Relaxed point defects in Ba3La4O9 (R3)

Each is one defect in a periodic cell, named by the atoms that it adds and removes. Nearby atoms may have rearranged, and its site needn't be the most stable one. Unless it was free, the lattice is the bulk crystal's, which may come from another functional.

One interstitial Y atom (Ba9La12O27Y, charge +3), loosely relaxed in r2SCAN:
49
Lattice="-3.1822 -1.8373 -9.0244 -9.5467 5.5118 0 0 11.0236 0" pbc="T T T"
Ba -6.339 3.547 -8.918
Ba -9.462 9.18 -8.911
Ba -3.376 9.168 -8.794
O -6.178 9.043 -8.435
O -5.158 5.951 -8.264
O -8.335 6.788 -8.203
O -4.813 1.316 -8.145
O -8.933 3.753 -8.141
O -11.329 5.761 -8.112
O -8.387 11.637 -8.109
O -11.989 9.007 -7.992
O -11.384 12.658 -7.972
La -6.397 10.995 -7.069
La -3.195 5.505 -6.981
La -6.401 7.309 -6.745
La -9.524 5.468 -6.471
La -3.203 1.822 -6.335
La -9.544 12.818 -6.289
O -5.632 9.276 -5.489
O -4.951 5.998 -5.25
O -5.223 1.369 -5.143
O -8.232 6.895 -5.092
O -8.252 11.238 -5.053
O -2.9 3.715 -4.99
O -8.97 3.705 -4.895
O -11.273 6.073 -4.927
O -1.839 6.801 -4.914
Ba -3.002 9.316 -4.621
Ba -6.205 3.641 -4.396
Ba -9.859 9.135 -4.436
Ba -6.233 7.62 -3.559
La -6.371 11.031 -3.58
La -3.267 5.506 -3.435
La -9.389 5.581 -3.213
O -4.34 10.37 -2.626
Ba -9.556 12.818 -2.629
Ba -3.198 1.764 -2.458
O -4.568 3.971 -2.176
O -1.283 5.052 -2.157
O -10.166 7.451 -2.178
O -6.933 12.83 -2.187
O -1.241 9.57 -2.14
O -4.336 7.11 -1.792
O -7.499 5.635 -1.745
O -7.242 9.202 -1.704
La -3.245 9.084 -1.018
La -9.474 9.179 -0.763
La -6.405 3.674 -0.742
Y -6.409 7.25 -0.519

One interstitial Y atom (Ba9La12O27Y, charge +1), loosely relaxed in r2SCAN:
49
Lattice="-3.1822 -1.8373 -9.0244 -9.5467 5.5118 0 0 11.0236 0" pbc="T T T"
Ba -6.374 3.6 -8.875
Ba -9.469 9.256 -8.906
Ba -3.302 9.216 -8.781
O -6.133 9.071 -8.356
O -5.129 6 -8.295
O -8.986 3.77 -8.178
O -8.327 6.836 -8.22
O -4.802 1.342 -8.127
O -11.318 5.893 -8.145
O -8.314 11.705 -8.147
O -11.333 12.567 -8.087
O -12.01 9.047 -8.046
La -3.208 5.527 -7.003
La -6.375 11.012 -7.005
La -6.416 7.303 -6.706
La -9.511 5.465 -6.459
La -3.163 1.816 -6.357
La -9.554 12.887 -6.351
O -5.88 9.271 -5.294
O -4.893 6.042 -5.236
O -5.101 1.272 -5.07
O -2.837 3.722 -4.987
O -1.834 6.831 -4.952
O -8.278 6.905 -5.037
O -8.236 11.402 -5.032
O -1.728 0.582 -4.859
O -8.993 3.704 -4.851
Ba -3.071 9.314 -4.564
Ba -6.219 3.548 -4.483
Ba -9.788 9.186 -4.453
La -3.237 5.534 -3.456
Ba -6.281 7.408 -3.509
La -6.381 10.951 -3.52
La -9.451 5.595 -3.219
Ba -9.527 12.85 -2.693
Ba -3.213 1.815 -2.558
O -4.352 10.484 -2.492
O -4.612 4.017 -2.292
O -1.229 5.07 -2.23
O -1.294 9.537 -2.208
O -6.933 12.831 -2.162
O -10.196 7.46 -2.13
O -7.546 5.676 -1.682
O -4.291 7.127 -1.743
O -7.248 9.23 -1.74
La -3.227 9.126 -0.967
La -6.401 3.715 -0.792
La -9.487 9.217 -0.768
Y -6.404 7.341 -0.493

One interstitial Y atom (Ba9La12O27Y, charge +2, atomic moments summing to 0.3 μB), loosely relaxed in r2SCAN:
49
Lattice="-3.1822 -1.8373 -9.0244 -9.5467 5.5118 0 0 11.0236 0" pbc="T T T"
Ba -6.349 3.588 -8.862
Ba -9.469 9.179 -8.901
Ba -3.389 9.143 -8.796
O -6.227 9.048 -8.426
O -5.068 6.071 -8.314
O -9 3.728 -8.196
O -8.326 6.761 -8.218
O -4.778 1.247 -8.146
O -11.326 5.754 -8.116
O -8.4 11.621 -8.124
O -11.982 9.001 -7.98
O -11.384 12.661 -7.963
La -6.401 10.999 -7.057
La -3.197 5.503 -6.957
La -6.387 7.273 -6.747
La -9.49 5.434 -6.487
La -3.211 1.821 -6.33
La -9.539 12.824 -6.31
O -5.648 9.272 -5.484
O -4.863 6.091 -5.207
O -5.163 1.326 -5.065
O -8.241 6.906 -5.093
O -8.228 11.26 -5.069
O -2.884 3.71 -4.96
O -9.055 3.689 -4.855
O -11.272 6.06 -4.942
O -1.802 6.781 -4.897
Ba -3.002 9.298 -4.633
Ba -6.221 3.651 -4.451
Ba -9.852 9.164 -4.443
Ba -6.242 7.615 -3.565
La -6.374 11.016 -3.568
La -3.257 5.506 -3.396
La -9.417 5.601 -3.234
O -4.34 10.359 -2.635
Ba -9.556 12.845 -2.635
Ba -3.215 1.759 -2.504
O -4.561 3.959 -2.177
O -1.228 5.064 -2.177
O -10.184 7.479 -2.204
O -1.256 9.601 -2.139
O -6.952 12.766 -2.127
O -7.528 5.638 -1.761
O -4.349 7.123 -1.791
O -7.249 9.199 -1.703
La -3.256 9.096 -1.013
La -6.405 3.673 -0.768
La -9.483 9.18 -0.758
Y -6.433 7.249 -0.53
